Relaxed structures: Fm-3m Cu(110) on Fm-3m PbSe(110)

3 cells of Cu(110) on 1 of PbSe(110), with [1-1-2] along [1-10]; the film is strained by −0.6% and −0.6% in the plane and +0.7% along its normal. The learned potential PET-MAD placed the film on the substrate, for up to three pairs of terminations. DFT then relaxed up to 6 Å on each side of the interface, with the rest of the substrate held and the rest of the film rigid, and the same atoms of each slab alone.

The interface (30 Cu, 11 Pb and 11 Se atoms), relaxed in r2SCAN+rVV10:
52
Lattice="4.3452 0 0 0 6.145 0 0 0 48" pbc="T T F"
Pb 0.002 0.197 6.629
Se 4.342 2.986 6.591
Pb 2.17 3.083 8.535
Se 2.174 6.138 8.559
Pb 0.001 0.026 10.943
Se 0.002 3.039 10.944
Se 2.173 0 13.025
Pb 2.173 3.072 13.025
Pb 0 0 15.197
Se 0 3.072 15.197
Se 2.173 0 17.37
Pb 2.173 3.072 17.37
Pb 0 0 19.543
Se 0 3.072 19.543
Se 2.173 0 21.715
Pb 2.173 3.072 21.715
Se 4.342 3.069 23.9
Pb 4.341 6.144 23.921
Pb 2.169 3.072 26.049
Se 2.169 6.14 26.035
Se 4.338 3.068 28.186
Pb 4.33 0.002 28.316
Cu 3.546 2.071 30.227
Cu 0.751 4.08 30.229
Cu 2.152 0.002 30.262
Cu 4.322 0.003 31.449
Cu 1.421 2.043 31.474
Cu 2.878 4.106 31.474
Cu 2.149 0.003 32.746
Cu 3.597 2.047 32.713
Cu 0.701 4.104 32.714
Cu 4.321 0.003 33.985
Cu 1.419 2.052 33.99
Cu 2.878 4.098 33.991
Cu 2.148 0.003 35.242
Cu 3.593 2.053 35.237
Cu 0.704 4.098 35.238
Cu 4.321 0.003 36.505
Cu 1.424 2.051 36.505
Cu 2.872 4.099 36.505
Cu 2.148 0.003 37.749
Cu 3.596 2.051 37.749
Cu 0.699 4.099 37.749
Cu 4.323 0.006 38.994
Cu 1.426 2.055 38.994
Cu 2.874 4.103 38.994
Cu 2.148 0.004 40.289
Cu 3.596 2.052 40.289
Cu 0.7 4.1 40.289
Cu 4.319 0.003 41.437
Cu 1.422 2.051 41.437
Cu 2.871 4.1 41.437

The slab of Fm-3m PbSe(110) alone (11 Pb and 11 Se atoms), relaxed in r2SCAN+rVV10:
22
Lattice="4.3452 0 0 0 6.145 0 0 0 34.56" pbc="T T F"
Pb 0.002 0.197 6.541
Se 4.342 2.986 6.503
Pb 2.17 3.083 8.447
Se 2.174 6.138 8.471
Pb 0.001 0.026 10.855
Se 0.002 3.039 10.855
Se 2.173 0 12.937
Pb 2.173 3.072 12.937
Pb 0 0 15.11
Se 0 3.072 15.11
Se 2.173 0 17.282
Pb 2.173 3.072 17.282
Pb 0 0 19.455
Se 0 3.072 19.455
Se 2.173 0 21.627
Pb 2.173 3.072 21.627
Se 0 3.137 23.733
Pb 0 6.059 23.703
Pb 2.172 3.032 26.119
Se 2.173 6.138 26.084
Pb 0 5.938 28.003
Se 4.345 3.14 28.073

The strained slab of Fm-3m Cu(110) alone (30 Cu atoms), relaxed in r2SCAN+rVV10:
30
Lattice="4.3452 0 0 0 6.145 0 0 0 25.6" pbc="T T F"
Cu 2.142 0.003 7.203
Cu 3.589 2.053 7.203
Cu 0.696 4.099 7.203
Cu 4.315 0.004 8.347
Cu 1.417 2.052 8.348
Cu 2.868 4.101 8.348
Cu 2.144 0.005 9.662
Cu 3.592 2.053 9.662
Cu 0.696 4.102 9.662
Cu 4.316 0.005 10.907
Cu 1.419 2.054 10.907
Cu 2.869 4.102 10.907
Cu 2.144 0.005 12.168
Cu 3.592 2.053 12.168
Cu 0.696 4.102 12.168
Cu 4.316 0.004 13.427
Cu 1.419 2.053 13.427
Cu 2.868 4.101 13.427
Cu 2.143 0.004 14.671
Cu 3.592 2.053 14.671
Cu 0.695 4.101 14.671
Cu 4.318 0.008 15.916
Cu 1.422 2.057 15.916
Cu 2.87 4.105 15.916
Cu 2.144 0.005 17.211
Cu 3.592 2.054 17.211
Cu 0.695 4.102 17.211
Cu 4.315 0.005 18.359
Cu 1.418 2.053 18.359
Cu 2.866 4.101 18.359
